Relaxed surfaces of Ba5PbBi2 (Cmcm)

Miller indices refer to the conventional cell with roughly a = 17.8 Å, b = 10.2 Å, c = 7.8 Å. A slab's termination, or an adsorbate's site, needn't be the most stable one. Unless it was free, the lattice is the bulk crystal's, which may come from another functional.

A (311) slab (30 Ba, 12 Bi and 6 Pb atoms), relaxed in r2SCAN with the first 22 atoms held:
48
Lattice="13.0242 0 0 -0.7482 13.0411 0 0 0 28.734" pbc="T T F"
Ba 1.606 1.854 12.075
Ba 10.463 11.263 12.075
Ba 5.764 2.653 12.242
Ba 9.856 7.087 12.15
Ba 0.989 7.886 12.317
Ba 4.408 11.518 12.317
Ba 9.922 2.858 13.032
Pb 8.001 0.06 13.826
Bi 12.607 4.97 13.809
Bi 7.105 5.532 14.345
Ba 7.436 9.366 14.321
Ba 3.344 4.931 14.413
Bi 3.675 8.764 14.389
Pb 3.527 1.195 14.908
Bi 11.197 9.326 14.925
Ba 0.858 11.439 15.702
Ba 6.371 2.779 16.417
Ba 9.79 6.41 16.417
Ba 5.016 11.644 16.492
Ba 0.924 7.209 16.584
Ba 0.316 3.033 16.659
Ba 9.173 12.443 16.659
Ba 10 11.017 8.19
Ba 8.901 7.184 8.315
Ba 4.992 3.617 8.431
Ba 0.902 11.674 8.938
Pb 12.002 8.537 9.459
Bi 4.438 0.531 9.626
Ba 12.527 4.642 9.841
Bi 11.943 0.867 9.882
Ba 8.129 0.343 10.025
Bi 8.234 4.271 9.989
Pb 7.623 9.747 10.473
Bi 2.922 4.939 10.794
Ba 5.586 7.04 11.442
Ba 5.193 7.256 17.292
Bi 7.857 9.358 17.94
Pb 3.157 4.549 18.261
Ba 3.399 0.912 18.709
Bi 2.546 10.026 18.745
Bi 12.609 0.389 18.852
Ba 11.277 9.655 18.893
Bi 7.09 0.725 19.108
Pb 11.802 5.76 19.275
Ba 9.878 2.623 19.796
Ba 5.788 10.68 20.303
Ba 1.879 7.112 20.419
Ba 0.78 3.28 20.544

A (110) slab (20 Ba, 8 Bi and 4 Pb atoms), relaxed in r2SCAN with the first 10 atoms held:
32
Lattice="7.9397 0 0 0 10.3725 0 0 0 31.2266" pbc="T T F"
Bi 1.985 1.318 14.361
Ba 5.955 2.343 14.372
Ba 1.985 8.126 14.361
Bi 5.955 9.151 14.372
Ba 1.985 3.806 16.855
Ba 5.955 6.689 16.865
Ba 0 0.119 17.383
Ba 3.97 0.119 17.383
Pb 5.955 3.31 17.72
Bi 1.985 7.216 17.744
Ba 5.955 1.36 7.885
Ba 1.985 9.09 7.897
Bi 1.985 2.072 8.704
Ba 3.987 5.299 8.661
Ba 7.922 5.299 8.661
Pb 5.955 8.42 8.746
Bi 5.955 3.242 10.936
Pb 1.985 7.163 10.953
Ba 0 10.368 11.36
Ba 3.97 10.368 11.36
Ba 1.985 3.769 11.914
Ba 5.955 6.65 11.982
Pb 1.985 2.13 19.951
Bi 5.955 8.448 20.014
Ba 0.002 5.279 20.369
Ba 3.968 5.279 20.369
Ba 5.955 1.498 20.809
Ba 1.985 9.087 20.833
Bi 5.955 3.896 23.146
Bi 1.985 6.671 23.156
Ba 1.985 3.317 23.494
Ba 5.955 7.216 23.532

A (221) slab (30 Ba, 12 Bi and 6 Pb atoms), relaxed in r2SCAN with the first 18 atoms held:
48
Lattice="10.3725 0 0 -5.1381 18.2304 0 0 0 28.9972" pbc="T T F"
Pb 1.925 10.455 12.545
Pb 3.214 5.894 12.552
Ba 5.115 12.35 13.226
Ba 6.592 5.474 13.297
Bi 1.222 0.785 13.528
Ba 8.029 0.785 13.528
Ba 1.428 14.338 13.741
Ba 0.023 7.457 13.821
Bi 7.119 9.363 14.481
Bi -1.981 13.901 14.516
Ba 5.115 15.808 15.176
Ba 3.71 8.927 15.256
Ba 2.247 4.249 15.469
Bi 9.054 4.249 15.469
Ba -1.454 17.791 15.7
Ba 0.023 10.915 15.771
Pb 1.925 17.371 16.445
Pb 3.214 12.81 16.452
Ba 8.947 4.507 8.239
Pb 1.68 3.364 8.965
Ba 4.775 4.899 9.353
Bi 6.337 12.117 9.917
Ba 3.054 12.793 9.856
Ba 9.935 0.463 9.962
Ba 1.415 7.557 10.021
Bi 7.165 2.583 10.617
Bi -1.918 7.049 10.62
Ba 5.387 8.877 11.284
Ba -3.077 15.181 11.361
Ba 3.718 2.06 11.516
Ba -1.43 10.775 11.677
Bi 3.868 15.699 11.707
Ba 0.002 3.956 11.993
Ba -0.098 1.078 17.004
Bi 1.27 7.566 17.29
Ba 6.568 12.49 17.32
Ba 6.558 2.974 17.481
Ba -2.158 8.083 17.636
Ba -0.248 14.388 17.713
Bi 3.112 2.451 18.38
Bi -3.317 16.216 18.377
Ba 0.341 4.571 19.035
Ba 3.723 15.708 18.976
Ba 2.084 10.472 19.141
Bi -1.199 11.148 19.08
Ba 5.501 0.135 19.644
Pb 8.596 1.67 20.032
Ba 1.329 0.527 20.758

A (221) slab (50 Ba, 20 Bi and 10 Pb atoms), relaxed in r2SCAN with the first 18 atoms held:
80
Lattice="10.3725 0 0 -5.1381 18.2304 0 0 0 36.7973" pbc="T T F"
Pb 1.925 17.371 16.445
Pb 3.214 12.81 16.452
Ba -0.119 1.035 17.126
Ba 6.592 12.389 17.197
Bi 1.222 7.701 17.428
Ba 8.029 7.701 17.428
Ba 6.566 3.024 17.641
Ba 0.023 14.373 17.721
Bi 3.157 2.587 18.416
Bi -3.253 16.279 18.381
Ba -0.119 4.493 19.076
Ba 3.71 15.842 19.156
Bi -1.318 11.165 19.369
Ba 2.247 11.165 19.369
Ba 3.684 6.477 19.6
Ba 0.023 17.831 19.671
Pb 7.063 6.056 20.345
Pb 8.352 1.495 20.352
Ba 9.005 4.517 8.258
Pb 1.687 3.229 8.956
Ba 4.712 4.821 9.28
Ba 3.147 12.841 9.838
Ba 9.899 0.437 9.938
Bi 6.416 12.143 9.955
Ba 1.525 7.619 10.074
Bi 7.18 2.605 10.602
Bi -1.787 7.07 10.619
Ba 5.547 8.903 11.163
Ba -3.116 15.217 11.347
Ba 3.734 1.994 11.521
Ba -1.318 10.874 11.694
Bi 3.835 15.7 11.711
Ba 0.093 3.91 12.011
Pb 2.107 10.46 12.335
Pb 3.301 5.848 12.531
Ba 6.685 5.388 13.132
Ba 5.141 12.23 13.367
Bi 1.193 0.693 13.474
Ba 7.976 0.717 13.509
Ba 1.427 14.446 13.817
Ba -0.075 7.423 13.863
Bi 7.188 9.352 14.459
Bi -1.991 13.936 14.455
Ba 3.741 8.781 15.088
Ba 5.152 15.81 15.151
Ba 2.288 4.308 15.52
Bi 9.075 4.251 15.503
Ba 0.107 10.931 15.703
Ba -1.47 17.765 15.675
Ba 1.374 1.101 21.122
Ba -0.203 7.935 21.094
Ba -2.384 14.558 21.277
Bi 1.201 14.615 21.294
Ba 5.124 3.056 21.646
Ba 6.535 10.085 21.709
Bi 1.895 4.93 22.342
Bi 3.088 9.514 22.338
Ba -0.021 11.443 22.934
Ba 8.85 4.42 22.981
Ba 2.3 18.149 23.288
Bi -1.29 18.173 23.323
Ba 5.135 6.636 23.43
Ba 3.591 13.478 23.666
Pb -3.397 13.018 24.267
Pb -2.204 8.406 24.463
Ba -0.189 14.956 24.786
Bi 6.441 3.166 25.086
Ba 1.221 7.992 25.103
Ba -3.83 16.872 25.277
Ba 3.02 3.649 25.45
Ba 4.729 9.963 25.634
Bi 1.691 11.796 26.179
Bi 3.096 16.261 26.195
Ba -1.621 11.247 26.724
Bi 3.861 6.723 26.843
Ba 5.515 0.198 26.86
Ba 7.129 6.025 26.96
Ba 5.564 14.045 27.517
Pb -1.784 15.637 27.842
Ba 1.271 14.349 28.539

A (312) slab (40 Ba, 16 Bi and 8 Pb atoms), relaxed in r2SCAN with the first 32 atoms held:
64
Lattice="13.0625 0 0 -0.0764 17.9099 0 0 0 26.8655" pbc="T T F"
Bi 7.399 8.988 11.052
Ba 0.742 6.505 11.157
Ba 0.721 11.493 11.156
Bi 6.872 3.418 11.474
Pb 6.841 14.596 11.461
Ba 0.092 0.046 11.675
Ba 9.67 5.979 11.823
Ba 3.101 14.934 11.823
Ba 3.064 3.058 11.89
Ba 9.557 12.013 11.89
Ba 6.15 0.036 12.038
Bi 12.355 14.574 12.24
Pb 12.387 3.397 12.252
Ba 5.444 6.5 12.557
Ba 5.423 11.487 12.557
Bi 11.829 9.004 12.661
Bi 3.319 0.043 14.205
Ba 9.704 2.548 14.309
Ba 9.648 15.47 14.309
Pb 2.761 5.651 14.613
Bi 2.716 12.384 14.626
Ba 8.998 9.011 14.828
Ba 5.477 3.068 15.042
Ba 12.083 5.99 14.976
Ba 11.97 12.023 15.042
Ba 5.514 14.945 14.976
Ba 1.993 9.002 15.19
Bi 8.275 5.629 15.392
Pb 8.23 12.362 15.404
Ba 1.343 2.543 15.709
Ba 1.287 15.465 15.709
Bi 7.749 0.06 15.813
Bi 11.779 17.885 8.343
Ba 5.193 2.547 8.44
Ba 0.499 3.088 8.383
Ba 0.41 14.754 8.379
Ba 5.097 15.449 8.405
Bi 10.76 12.355 8.526
Pb 10.833 5.503 8.597
Ba 7.27 6.145 8.701
Ba 7.207 11.837 8.71
Ba 4.071 8.998 8.903
Bi 3.585 5.511 9.138
Ba 10.725 8.975 9.053
Pb 3.582 12.435 9.199
Bi 3.179 0.083 9.579
Ba 9.84 2.362 9.745
Ba 9.794 15.485 9.727
Ba 5.307 6.686 17.121
Ba 5.277 11.473 17.138
Bi 11.968 8.965 17.287
Bi 11.563 3.536 17.728
Pb 11.489 14.523 17.666
Ba 4.423 0.072 17.813
Ba 11.076 0.05 17.963
Ba 7.877 2.902 18.164
Ba 7.864 15.121 18.155
Pb 4.315 3.545 18.268
Bi 4.311 14.602 18.339
Ba 9.954 6.5 18.426
Ba 1.586 5.959 18.482
Bi 3.292 9.072 18.523
Ba 9.974 11.508 18.46
Ba 1.599 12.204 18.487

A (011) slab (40 Ba, 16 Bi and 8 Pb atoms), relaxed in r2SCAN with the first 32 atoms held:
64
Lattice="13.0242 0 0 0 17.9935 0 0 0 26.8086" pbc="T T F"
Pb 5.024 8.997 11.047
Ba 11.418 6.492 11.137
Ba 11.418 11.502 11.137
Bi 4.509 3.4 11.443
Bi 4.509 14.594 11.443
Ba 10.745 0 11.655
Ba 0.748 2.935 11.831
Ba 7.26 6.061 11.831
Ba 7.26 11.932 11.831
Ba 0.748 15.058 11.831
Ba 3.776 0 12.007
Bi 10.012 3.4 12.219
Bi 10.012 14.594 12.219
Ba 3.103 6.492 12.524
Ba 3.103 11.502 12.524
Pb 9.497 8.997 12.615
Pb 0.932 0 14.194
Ba 7.326 2.505 14.284
Ba 7.326 15.489 14.284
Bi 0.417 5.597 14.59
Bi 0.417 12.396 14.59
Ba 6.653 8.997 14.802
Ba 3.168 2.935 14.978
Ba 9.68 6.061 14.978
Ba 9.68 11.932 14.978
Ba 3.168 15.058 14.978
Ba 12.708 8.997 15.153
Bi 5.92 5.597 15.366
Bi 5.92 12.396 15.366
Ba 12.035 2.505 15.671
Ba 12.035 15.489 15.671
Pb 5.405 0 15.762
Pb 10.033 0 8.244
Ba 2.709 2.356 8.309
Ba 11.212 3.366 8.301
Ba 11.212 14.628 8.301
Ba 2.709 15.638 8.309
Bi 8.341 5.559 8.47
Bi 8.341 12.434 8.47
Ba 4.823 6.039 8.711
Ba 4.823 11.954 8.711
Ba 8.226 8.997 9.042
Pb 0.261 0 9.102
Bi 1.209 5.483 9.117
Ba 1.707 8.997 9.068
Bi 1.209 12.51 9.117
Ba 7.521 2.369 9.61
Ba 7.521 15.625 9.61
Ba 2.907 6.628 17.199
Ba 2.907 11.366 17.199
Ba 8.722 0 17.74
Bi 9.22 3.514 17.691
Pb 10.167 8.997 17.707
Bi 9.22 14.48 17.691
Ba 2.202 0 17.766
Ba 5.605 2.958 18.098
Ba 5.605 15.036 18.098
Bi 2.088 3.438 18.338
Bi 2.088 14.556 18.338
Ba 12.241 5.631 18.508
Ba 7.719 6.641 18.5
Ba 7.719 11.352 18.5
Ba 12.241 12.362 18.508
Pb 0.395 8.997 18.564

A (021) slab (30 Ba, 12 Bi and 6 Pb atoms), relaxed in r2SCAN with the first 22 atoms held:
48
Lattice="13.0625 0 0 0.6695 13.0453 0 0 0 28.7835" pbc="T T F"
Ba 8.854 4.956 12.099
Ba 5.404 8.589 12.099
Ba 13.081 4.066 12.228
Ba 4.731 12.855 12.228
Ba 12.408 8.333 12.356
Ba 8.958 11.965 12.356
Ba 4.153 3.945 13.068
Bi 6.86 1.827 13.844
Bi 2.177 6.757 13.844
Pb 1.345 1.278 14.396
Ba 10.668 1.774 14.392
Ba 2.318 10.563 14.392
Pb 11.641 11.059 14.388
Bi 10.809 5.58 14.94
Bi 6.126 10.509 14.94
Ba 8.833 8.392 15.715
Ba 4.028 0.372 16.427
Ba 0.578 4.004 16.427
Ba 12.968 8.27 16.556
Ba 8.924 12.527 16.556
Ba 7.582 3.748 16.684
Ba 4.132 7.38 16.684
Ba 9.138 4.494 8.228
Ba 12.878 3.139 8.347
Ba 3.81 12.084 8.422
Ba 8.583 8.512 9.007
Bi 11.73 6.362 9.454
Bi 6.884 11.414 9.665
Pb 6.338 5.867 9.925
Ba 2.623 6.575 9.859
Ba 6.4 2.084 9.993
Pb 2.63 2.35 10.054
Bi 10.201 2.007 10.491
Bi 2.405 10.076 10.817
Ba 13.49 12.856 11.485
Ba 13.228 12.526 17.298
Bi 10.581 2.261 17.967
Bi 2.785 10.329 18.292
Pb 10.356 9.986 18.729
Ba 6.586 10.253 18.79
Ba 10.363 5.762 18.924
Pb 6.648 6.47 18.859
Bi 6.102 0.922 19.119
Bi 1.256 5.974 19.33
Ba 4.403 3.825 19.776
Ba 9.176 0.253 20.361
Ba 13.17 9.198 20.436
Ba 3.848 7.843 20.556

A (311) slab (30 Ba, 12 Bi and 6 Pb atoms), relaxed in r2SCAN with the first 22 atoms held:
48
Lattice="13.0242 0 0 -0.7482 13.0411 0 0 0 28.9926" pbc="T T F"
Ba 6.371 2.779 12.167
Ba 9.79 6.41 12.167
Ba 5.016 11.644 12.242
Ba 0.924 7.209 12.334
Ba 0.316 3.033 12.409
Ba 9.173 12.443 12.409
Ba 5.081 7.414 13.124
Pb 3.16 4.616 13.918
Bi 7.767 9.526 13.901
Ba 3.344 0.881 14.413
Bi 2.265 10.088 14.437
Bi 12.607 0.279 14.481
Ba 11.528 9.487 14.505
Bi 7.105 0.842 15.017
Pb 11.711 5.751 15
Ba 9.79 2.954 15.794
Ba 1.531 7.335 16.509
Ba 4.95 10.966 16.509
Ba 0.924 3.159 16.584
Ba 9.108 11.765 16.676
Ba 5.081 3.958 16.751
Ba 8.5 7.589 16.751
Ba 5.964 2.476 8.218
Ba 10.954 7.343 8.297
Ba 4.07 11.645 8.36
Ba 9.968 2.861 9.026
Pb 7.133 13.021 9.554
Bi 12.674 4.95 9.697
Bi 7.433 5.377 9.69
Ba 3.296 5.021 10.007
Ba 7.441 9.216 10.055
Bi 3.711 8.838 10.211
Pb 3.556 1.272 10.526
Bi 11.056 9.459 10.879
Ba 0.831 11.45 11.389
Ba 0.317 11.947 17.351
Bi 3.739 0.942 18.092
Pb 11.682 9.005 18.322
Bi 7.88 4.681 18.599
Bi 11.487 1.365 18.916
Ba 7.249 1.102 18.968
Ba 11.338 5.412 18.983
Pb 6.944 10.168 19.216
Bi 2.254 5.487 19.457
Ba 5.707 6.98 20.039
Ba 1.606 2.216 20.438
Ba 1.308 8.674 20.415
Ba 9.957 11.085 20.523

A (201) slab (20 Ba, 8 Bi and 4 Pb atoms), relaxed in r2SCAN with the first 14 atoms held:
32
Lattice="10.3243 0 0 -5.1621 11.9992 0 0 0 27.3677" pbc="T T F"
Bi 8.38 1.391 11.469
Ba 5.162 10.081 11.741
Ba 2.869 6.567 12.196
Pb 6.457 6.567 12.196
Ba 5.162 3.053 12.65
Bi -1.944 11.743 12.923
Ba 1.444 11.072 13.515
Ba -1.444 4.689 13.853
Bi 1.944 4.018 14.445
Ba 0 0.709 14.718
Ba -2.869 9.194 15.172
Pb 3.867 9.194 15.172
Ba 5.162 5.68 15.626
Bi 7.106 2.37 15.899
Ba 3.662 11.767 8.356
Bi -3.59 10.442 8.582
Ba 4.594 7.342 8.651
Ba 4.567 0.248 9.395
Pb 4.062 3.86 9.365
Ba 7.432 4.256 9.623
Bi 1.938 9.297 10.052
Ba -1.464 8.646 10.719
Ba 1.441 2.23 11.013
Ba 3.721 1.531 16.355
Ba 1.464 7.115 16.649
Bi -1.938 6.464 17.316
Ba 2.892 11.505 17.745
Ba 0.595 3.514 17.973
Pb -4.062 11.901 18.002
Ba 5.73 8.419 18.716
Bi 3.59 5.319 18.786
Ba 6.663 3.993 19.012

A (111) slab (20 Ba, 8 Bi and 4 Pb atoms), relaxed in r2SCAN with the first 14 atoms held:
32
Lattice="10.3725 0 0 -5.1381 11.9679 0 0 0 27.3367" pbc="T T F"
Bi 8.391 4.056 11.454
Ba 0.023 0.824 11.667
Bi -3.916 9.214 12.187
Ba 2.891 9.214 12.187
Ba 5.115 5.644 12.699
Pb 3.214 2.393 12.928
Ba 6.592 1.753 13.496
Ba -1.454 7.348 13.841
Pb 1.925 6.708 14.408
Ba 0.023 3.458 14.638
Ba -2.891 11.856 15.15
Bi 3.916 11.856 15.15
Ba 5.115 8.278 15.67
Bi 7.119 5.045 15.883
Ba 8.897 2.372 8.295
Pb 1.586 0.984 8.546
Ba 4.623 10.042 8.614
Bi 4.08 6.501 9.332
Ba 4.566 2.835 9.361
Ba -2.961 6.899 9.642
Bi 1.969 11.915 10.064
Ba -1.439 11.287 10.776
Ba 1.456 4.88 11.015
Ba 3.682 4.222 16.322
Ba 1.439 9.782 16.561
Bi -1.969 9.154 17.273
Ba 8.099 2.203 17.694
Bi 1.059 2.601 18.005
Ba 0.572 6.266 17.975
Ba -4.623 11.027 18.722
Pb 3.552 8.118 18.791
Ba 6.614 6.73 19.042

A (511) slab (40 Ba, 16 Bi and 8 Pb atoms), relaxed in r2SCAN with the first 32 atoms held:
64
Lattice="13.0242 0 0 -5.5883 18.1251 0 0 0 30.3764" pbc="T T F"
Ba 1.606 4.371 12.235
Ba 5.764 5.187 12.205
Ba 7.436 12.202 12.616
Bi 3.675 11.635 12.826
Ba 9.922 5.575 12.923
Ba 11.212 0.845 13.104
Bi -0.417 7.812 13.172
Bi -1.827 12.309 13.211
Ba 5.156 1.151 13.279
Ba 0.858 14.546 13.46
Bi 7.105 8.486 13.557
Ba 3.344 7.919 13.767
Ba -3.851 15.75 14.148
Ba 5.016 14.934 14.178
Pb 8.001 3.049 14.364
Pb 3.527 4.41 15.143
Ba 0.924 10.651 15.329
Ba 9.79 9.835 15.359
Ba 2.596 17.666 15.74
Ba 5.081 11.039 16.047
Bi -1.165 17.099 15.95
Ba 6.371 6.309 16.228
Bi 7.767 13.276 16.296
Bi 6.357 17.773 16.335
Ba 0.316 6.614 16.403
Ba 1.606 1.885 16.584
Bi 2.265 13.95 16.681
Ba -1.496 13.383 16.891
Ba 5.764 2.273 17.302
Ba 9.922 3.088 17.272
Pb 3.16 8.513 17.488
Pb -1.313 9.874 18.267
Ba 5.084 5.235 8.267
Ba -0.89 6.153 9.411
Ba 5.127 17.78 9.379
Bi 8.278 6.266 9.698
Ba 1.678 0.455 10.036
Bi 2.832 7.167 10.116
Bi 4.43 2.555 10.174
Bi 11.935 2.829 10.327
Ba 5.698 9.061 10.361
Ba 4.161 14.083 10.379
Ba 8.112 2.405 10.629
Ba 0.979 10.191 11.043
Ba 9.853 9.313 11.182
Pb 7.14 15.768 11.262
Pb 2.783 17.056 11.919
Ba -3.849 16.4 18.168
Ba 5.109 15.31 18.586
Ba 3.424 5.028 18.924
Ba 0.353 16.441 19.108
Bi -0.35 4.577 19.166
Bi 8.754 0.351 19.345
Bi 7.124 4.955 19.302
Ba 1.525 11.718 19.253
Ba 9.93 6.903 19.505
Ba 8.69 12.039 19.614
Bi 3.374 1.367 19.909
Ba 0.841 7.846 20.038
Ba 12.272 1.016 20.094
Pb -2.065 14.385 20.408
Pb 7.705 15.21 21.126
Ba 6.623 2.279 21.24
Ba -2.756 17.035 22.365

A (100) slab (40 Ba, 16 Bi and 8 Pb atoms), relaxed in r2SCAN with the first 20 atoms held:
64
Lattice="10.3243 0 0 0 15.8795 0 0 0 31.2886" pbc="T T F"
Bi 7.106 1.985 13.497
Bi 3.218 5.955 13.497
Bi 7.106 9.925 13.497
Bi 3.218 13.895 13.497
Ba 0 0 13.961
Ba 0 3.97 13.961
Ba 0 7.94 13.961
Ba 0 11.91 13.961
Ba 3.719 1.985 14.392
Ba 6.606 5.955 14.392
Ba 3.719 9.925 14.392
Ba 6.606 13.895 14.392
Pb 1.295 1.985 16.897
Ba 8.031 1.985 16.897
Ba 2.293 5.955 16.897
Pb 9.029 5.955 16.897
Pb 1.295 9.925 16.897
Ba 8.031 9.925 16.897
Ba 2.293 13.895 16.897
Pb 9.029 13.895 16.897
Ba 7.133 6.642 7.626
Ba 3.192 9.237 7.628
Ba 3 2.341 7.766
Ba 7.327 13.534 7.768
Pb 6.239 1.09 8.094
Pb 3.854 5.834 8.142
Pb 6.471 10.044 8.141
Pb 4.085 14.784 8.096
Ba 8.826 1.843 10.331
Ba 1.502 14.014 10.331
Ba 1.379 5.888 10.442
Ba 8.944 9.967 10.442
Ba 5.18 3.945 10.772
Ba 5.155 11.934 10.776
Ba 5.156 7.94 10.989
Bi 8.283 5.916 11.144
Bi 2.04 9.972 11.145
Ba 5.16 0 11.271
Bi 1.876 1.989 11.259
Bi 8.453 13.888 11.26
Ba 3.704 2.255 19.395
Ba 6.622 6.225 19.395
Ba 3.705 10.204 19.393
Ba 6.621 14.168 19.394
Ba 10.12 3.936 19.816
Ba 0.21 7.905 19.817
Ba 10.114 11.874 19.817
Ba 0.206 15.845 19.815
Bi 7.087 1.887 20.341
Bi 3.239 5.851 20.344
Bi 7.084 9.824 20.344
Bi 3.239 13.796 20.339
Bi 1.894 1.992 22.53
Bi 8.433 5.964 22.528
Bi 1.894 9.937 22.527
Bi 8.43 13.904 22.529
Ba 4.82 0.057 22.877
Ba 5.509 4.027 22.885
Ba 4.818 7.997 22.869
Ba 5.505 11.967 22.887
Ba 8.898 1.462 23.365
Ba 1.428 5.429 23.366
Ba 8.899 9.403 23.365
Ba 1.428 13.376 23.363

A (112) slab (30 Ba, 12 Bi and 6 Pb atoms), relaxed in r2SCAN with the first 16 atoms held:
48
Lattice="10.3725 0 0 0.0963 19.5908 0 0 0 25.7968" pbc="T T F"
Pb 8.448 7.089 11.539
Bi 7.216 16.906 11.529
Ba 1.454 6.307 11.886
Ba 3.806 16.093 11.89
Ba 5.115 0.46 12.306
Ba 10.35 10.256 12.306
Bi 3.916 4.027 12.896
Ba 7.481 4.027 12.896
Bi 1.318 13.813 12.901
Ba 8.126 13.813 12.901
Ba 5.257 7.584 13.49
Ba 0.119 17.38 13.49
Ba 1.428 1.747 13.907
Ba 3.78 11.533 13.911
Bi 8.391 0.934 14.268
Pb 7.159 10.751 14.258
Bi 1.704 5.456 8.307
Pb 3.705 15.181 8.433
Ba 4.668 18.449 8.451
Ba 0.505 8.655 8.567
Ba 6.945 14.603 8.638
Ba 8.844 4.722 8.721
Bi 6.377 2.357 9.389
Bi 9.26 12.1 9.377
Ba 0.486 15.792 9.5
Ba 2.837 2.512 9.581
Ba 2.4 12.333 9.632
Ba 4.886 5.866 9.678
Ba 8.856 0.231 10.592
Ba 6.703 10.071 10.574
Bi 3.318 9.142 10.711
Pb 1.954 18.947 10.663
Bi 1.916 8.698 15.086
Pb 3.377 18.484 15.134
Ba 8.904 7.769 15.223
Ba 6.751 17.609 15.205
Ba 0.349 11.974 16.119
Ba 2.834 5.507 16.165
Ba 2.397 15.328 16.215
Ba 4.748 2.048 16.296
Bi 6.347 5.74 16.42
Bi 9.23 15.483 16.408
Ba 6.763 13.118 17.076
Ba 8.661 3.237 17.159
Ba 4.73 9.185 17.23
Ba 0.662 18.982 17.346
Pb 1.53 2.658 17.364
Bi 3.53 12.384 17.49

A (621) slab (50 Ba, 20 Bi and 10 Pb atoms), relaxed in r2SCAN with the first 40 atoms held:
80
Lattice="17.9101 0 0 -8.9272 16.7049 0 0 0 30.4854" pbc="T T F"
Bi -0.029 11.204 12.136
Ba 11.916 0.571 12.726
Ba 5.882 0.536 12.83
Pb -3.399 6.817 12.78
Bi 3.333 6.823 12.761
Pb -5.639 10.995 12.776
Bi 5.538 10.988 12.795
Bi 8.901 6.608 13.419
Ba -6.502 14.924 13.532
Ba 6.421 14.924 13.531
Ba 8.917 10.7 13.677
Ba 11.916 4.344 13.958
Ba 5.882 4.31 14.062
Ba -0.046 14.659 14.343
Ba -2.537 10.435 14.489
Ba 2.451 10.435 14.489
Bi 8.898 2.046 14.601
Pb 3.288 1.837 15.241
Ba 11.916 8.118 15.191
Pb -3.399 14.365 15.245
Bi 3.333 14.371 15.225
Bi 14.465 1.831 15.26
Ba 5.882 8.084 15.295
Bi 8.901 14.156 15.884
Ba -2.562 5.767 15.996
Ba 2.425 5.767 15.997
Ba -0.066 1.543 16.142
Ba -5.994 11.892 16.423
Ba 5.882 11.858 16.527
Ba 8.881 5.502 16.808
Ba 6.39 1.278 16.954
Ba 11.378 1.278 16.954
Bi 8.898 9.594 17.066
Pb 5.528 5.207 17.71
Bi 12.26 5.213 17.69
Bi -3.445 9.378 17.725
Pb 3.288 9.385 17.705
Ba -5.994 15.665 17.655
Ba 5.882 15.631 17.76
Bi -0.082 4.998 18.349
Ba 14.786 2.023 8.172
Ba 11.314 0.298 8.844
Ba 6.075 0.861 8.829
Ba 14.806 5.703 9.399
Bi -0.309 3.552 9.492
Ba -8.802 16.673 9.607
Pb 12.313 3.518 10.22
Pb 5.496 16.061 10.302
Bi 5.807 3.82 10.433
Bi -5.484 16.172 10.425
Ba -3.097 9.734 10.811
Bi -0.176 16.021 10.842
Ba 6.122 7.408 11.057
Ba 11.355 7.479 11.141
Ba 9.008 3.376 11.303
Ba 3.106 13.116 11.406
Ba -3.066 13.538 11.536
Ba 2.61 3.228 11.591
Ba 0.182 7.409 11.73
Ba 15.414 2.892 12.118
Ba 2.385 13.31 18.367
Ba -0.294 8.793 18.755
Ba 2.954 2.664 18.949
Ba -2.721 12.974 18.894
Ba 14.692 3.085 19.079
Ba 8.79 12.826 19.182
Ba 6.444 8.723 19.345
Ba 11.677 8.794 19.428
Bi 0.064 0.181 19.644
Ba 2.986 6.468 19.675
Bi 5.372 0.03 20.061
Bi -5.919 12.382 20.052
Pb 12.303 0.141 20.183
Pb 5.486 12.684 20.266
Ba -0.237 16.233 20.878
Bi 0.197 12.65 20.993
Ba 2.992 10.499 21.086
Ba 6.485 15.904 21.641
Ba -6.187 15.341 21.656
Ba 3.012 14.179 22.313

A (310) slab (20 Ba, 8 Bi and 4 Pb atoms), relaxed in r2SCAN with the first 14 atoms held:
32
Lattice="7.9397 0 0 0 17.9101 0 0 0 26.2822" pbc="T T F"
Bi 1.985 5.65 11.178
Pb 1.985 12.382 11.199
Ba 5.955 6.532 11.7
Ba 5.955 11.52 11.7
Bi 1.985 0.082 11.871
Ba 0 14.977 13.086
Ba 3.97 14.977 13.086
Ba 0 3.101 13.196
Ba 3.97 3.101 13.196
Bi 5.955 0.085 14.411
Ba 1.985 6.558 14.582
Ba 1.985 11.545 14.582
Pb 5.955 5.695 15.084
Bi 5.955 12.428 15.104
Ba 4.226 5.881 8.379
Ba 4.294 12.209 8.36
Bi 5.375 8.993 9.223
Ba 1.436 15.316 9.428
Ba 1.454 2.647 9.498
Bi 5.917 3.372 9.923
Pb 5.917 14.658 10.014
Ba 1.734 9.091 10.118
Ba 5.586 0.063 10.786
Ba 1.616 0.104 15.496
Ba 5.704 8.987 16.164
Pb 1.947 3.42 16.268
Bi 1.947 14.705 16.359
Ba 5.424 15.43 16.784
Ba 5.405 2.761 16.854
Bi 1.405 9.084 17.06
Ba 0.324 5.869 17.922
Ba 0.256 12.196 17.903
